Relaxed structures: I-42m Cu2CdSnS4(001) on Fm-3m YN(100)

2 cells of Cu2CdSnS4(001) on 5 of YN(100), with [110] along [01-3]; the film is strained by −1.7% and −1.7% in the plane and +2.5% along its normal. The learned potential PET-MAD placed the film on the substrate, for up to three pairs of terminations. DFT then relaxed up to 6 Å on each side of the interface, with the rest of the substrate held and the rest of the film rigid, and the same atoms of each slab alone.

The interface (10 Cd, 20 Cu, 50 N, 40 S, 10 Sn and 50 Y atoms), relaxed in r2SCAN+rVV10:
180
Lattice="3.4554 6.9108 0 -6.9108 3.4554 0 0 0 64" pbc="T T F"
Y -1.728 1.726 6.911
N -3.46 3.452 6.948
N -0.005 3.452 6.948
Y -5.183 5.181 6.911
Y -1.728 5.181 6.911
Y 1.728 5.181 6.911
N -3.46 6.907 6.948
N -0.005 6.907 6.948
N 3.451 6.907 6.948
Y -1.728 8.636 6.911
N -1.733 1.727 9.275
Y -6.907 3.456 9.293
Y -3.452 3.456 9.293
Y 0.003 3.456 9.293
N -5.188 5.182 9.275
N -1.733 5.182 9.275
N 1.723 5.182 9.275
Y -3.452 6.911 9.293
Y 0.003 6.911 9.293
N -1.733 8.638 9.275
N 0 0 11.746
Y -1.728 1.728 11.746
N -3.455 3.455 11.746
N 0 3.455 11.746
Y -5.183 5.183 11.746
Y -1.728 5.183 11.746
Y 1.728 5.183 11.746
N -3.455 6.911 11.746
N 0 6.911 11.746
Y -1.728 8.639 11.746
Y 0 0 14.189
N -1.728 1.728 14.189
Y -3.455 3.455 14.189
Y 0 3.455 14.189
N -5.183 5.183 14.189
N -1.728 5.183 14.189
N 1.728 5.183 14.189
Y -3.455 6.911 14.189
Y 0 6.911 14.189
N -1.728 8.639 14.189
N 0 0 16.632
Y -1.728 1.728 16.632
N -3.455 3.455 16.632
N 0 3.455 16.632
Y -5.183 5.183 16.632
Y -1.728 5.183 16.632
Y 1.728 5.183 16.632
N -3.455 6.911 16.632
N 0 6.911 16.632
Y -1.728 8.639 16.632
Y 0 0 19.076
N -1.728 1.728 19.076
Y -3.455 3.455 19.076
Y 0 3.455 19.076
N -5.183 5.183 19.076
N -1.728 5.183 19.076
N 1.728 5.183 19.076
Y -3.455 6.911 19.076
Y 0 6.911 19.076
N -1.728 8.639 19.076
N 0 0 21.519
Y -1.728 1.728 21.519
N -3.455 3.455 21.519
N 0 3.455 21.519
Y -5.183 5.183 21.519
Y -1.728 5.183 21.519
Y 1.728 5.183 21.519
N -3.455 6.911 21.519
N 0 6.911 21.519
Y -1.728 8.639 21.519
Y 0 0 23.962
N -1.728 1.728 23.962
Y -3.455 3.455 23.962
Y 0 3.455 23.962
N -5.183 5.183 23.962
N -1.728 5.183 23.962
N 1.728 5.183 23.962
Y -3.455 6.911 23.962
Y 0 6.911 23.962
N -1.728 8.639 23.962
Y -1.703 1.713 26.389
N -6.909 3.457 26.44
N -3.465 3.465 26.411
N 0.022 3.456 26.427
Y -5.185 5.195 26.432
Y -1.726 5.183 26.389
Y 1.733 5.172 26.432
N -3.474 6.91 26.425
N 0.013 6.901 26.411
Y -1.748 8.654 26.388
N -1.752 1.759 28.679
N -1.724 5.183 28.683
N -1.7 8.607 28.675
Y -3.405 3.398 28.751
N -5.209 5.188 28.831
N 1.761 5.18 28.827
Y -0.047 6.967 28.75
Y -6.907 3.457 28.898
Y -0.064 3.476 28.86
Y -3.385 6.894 28.855
Cu -4.858 4.94 30.727
Cu 1.443 5.44 30.725
S -5.212 2.851 31.656
S 1.87 7.51 31.651
S -0.075 4.116 31.757
S -3.343 6.274 31.755
Cd -3.391 1.737 33.053
Sn -1.703 5.204 33.211
Sn -6.853 3.457 33.331
Cd -5.161 6.933 33.388
S -2.572 3.502 34.722
S -0.788 6.887 34.716
S 0.842 1.693 34.881
S -4.203 8.689 34.882
Cu -0.901 2.644 36.02
Cu -4.264 4.325 36.02
Cu 0.903 6.063 36.019
Cu -2.455 7.743 36.019
S -1.735 0.905 37.246
S -5.081 2.572 37.246
S 0.102 4.3 37.246
S -3.463 6.088 37.246
Sn -3.41 1.736 38.798
Cd -6.865 3.465 38.796
Cd -1.682 5.193 38.796
Sn -5.138 6.919 38.798
S -2.577 3.412 40.347
S -5.969 5.245 40.349
S -0.786 6.973 40.349
S -4.305 8.595 40.347
Cu -0.817 2.603 41.579
Cu -4.271 4.33 41.582
Cu 0.913 6.057 41.582
Cu -2.545 7.786 41.579
S -1.625 0.845 42.811
S -5.19 2.633 42.81
S -0.007 4.36 42.81
S -3.353 6.028 42.811
Cd -3.409 1.737 44.361
Sn -6.865 3.464 44.363
Sn -1.682 5.192 44.363
Cd -5.137 6.92 44.361
S -2.514 3.517 45.913
S -6.033 5.139 45.911
S -0.85 6.867 45.911
S -4.242 8.7 45.913
Cu -0.815 2.602 47.146
Cu -4.273 4.33 47.144
Cu 0.91 6.058 47.144
Cu -2.543 7.785 47.146
S -1.735 0.905 48.374
S -5.081 2.572 48.375
S 0.102 4.3 48.375
S -3.463 6.088 48.374
Sn -3.41 1.736 49.927
Cd -6.865 3.465 49.925
Cd -1.681 5.193 49.925
Sn -5.138 6.919 49.927
S -2.577 3.412 51.476
S -5.969 5.245 51.477
S -0.786 6.973 51.477
S -4.305 8.595 51.476
Cu -0.819 2.602 52.713
Cu -4.272 4.327 52.715
Cu 0.911 6.055 52.715
Cu -2.547 7.785 52.713
S -1.626 0.844 53.92
S -5.186 2.628 53.92
S -0.003 4.356 53.92
S -3.354 6.027 53.92
Cd -3.409 1.733 55.508
Sn -6.864 3.461 55.478
Sn -1.681 5.188 55.478
Cd -5.137 6.916 55.508
S 0.714 1.733 57.044
S -2.341 3.457 57.043
S -1.013 6.916 57.044
S -4.069 8.64 57.043
Cu -4.269 4.322 57.132
Cu 0.914 6.05 57.132

The strained slab of I-42m Cu2CdSnS4(001) alone (10 Cd, 20 Cu, 40 S and 10 Sn atoms), relaxed in r2SCAN+rVV10:
80
Lattice="3.4554 6.9108 0 -6.9108 3.4554 0 0 0 40.32" pbc="T T F"
Cu -4.259 4.333 7.37
Cu 0.924 6.06 7.37
S -1.509 1.002 7.466
S -0.096 4.205 7.466
S -3.236 6.186 7.466
S -1.824 9.389 7.466
Cd -3.395 1.737 9.019
Sn -6.851 3.466 9.047
Sn -1.668 5.193 9.047
Cd -5.123 6.92 9.019
S -2.512 3.516 10.597
S -6.01 5.144 10.597
S -0.826 6.871 10.597
S -4.239 8.698 10.597
Cu -0.805 2.601 11.811
Cu -4.26 4.328 11.821
Cu 0.923 6.055 11.821
Cu -2.532 7.784 11.811
S -1.728 0.905 13.046
S -5.073 2.572 13.046
S 0.11 4.3 13.046
S -3.455 6.088 13.046
Sn -3.402 1.736 14.598
Cd -6.857 3.465 14.596
Cd -1.674 5.193 14.596
Sn -5.13 6.919 14.598
S -2.57 3.412 16.147
S -5.962 5.245 16.148
S -0.779 6.973 16.148
S -4.297 8.595 16.147
Cu -0.81 2.603 17.379
Cu -4.263 4.33 17.381
Cu 0.92 6.057 17.381
Cu -2.538 7.786 17.379
S -1.618 0.845 18.61
S -5.183 2.633 18.61
S 0 4.36 18.61
S -3.346 6.028 18.61
Cd -3.402 1.737 20.16
Sn -6.858 3.464 20.163
Sn -1.675 5.192 20.163
Cd -5.129 6.92 20.16
S -2.506 3.517 21.713
S -6.025 5.14 21.711
S -0.842 6.867 21.711
S -4.234 8.701 21.713
Cu -0.808 2.602 22.946
Cu -4.265 4.33 22.943
Cu 0.918 6.058 22.943
Cu -2.535 7.785 22.946
S -1.728 0.905 24.174
S -5.073 2.572 24.175
S 0.11 4.3 24.175
S -3.455 6.088 24.174
Sn -3.402 1.736 25.727
Cd -6.857 3.465 25.725
Cd -1.674 5.193 25.725
Sn -5.13 6.919 25.727
S -2.57 3.412 27.276
S -5.962 5.245 27.277
S -0.779 6.973 27.277
S -4.297 8.595 27.276
Cu -0.812 2.602 28.513
Cu -4.265 4.328 28.515
Cu 0.918 6.055 28.515
Cu -2.54 7.785 28.513
S -1.619 0.844 29.72
S -5.179 2.628 29.72
S 0.004 4.356 29.72
S -3.347 6.027 29.72
Cd -3.402 1.733 31.308
Sn -6.857 3.461 31.278
Sn -1.674 5.189 31.278
Cd -5.129 6.916 31.308
S 0.722 1.733 32.844
S -2.333 3.457 32.843
S -1.006 6.916 32.844
S -4.061 8.64 32.843
Cu -4.262 4.322 32.932
Cu 0.921 6.05 32.932
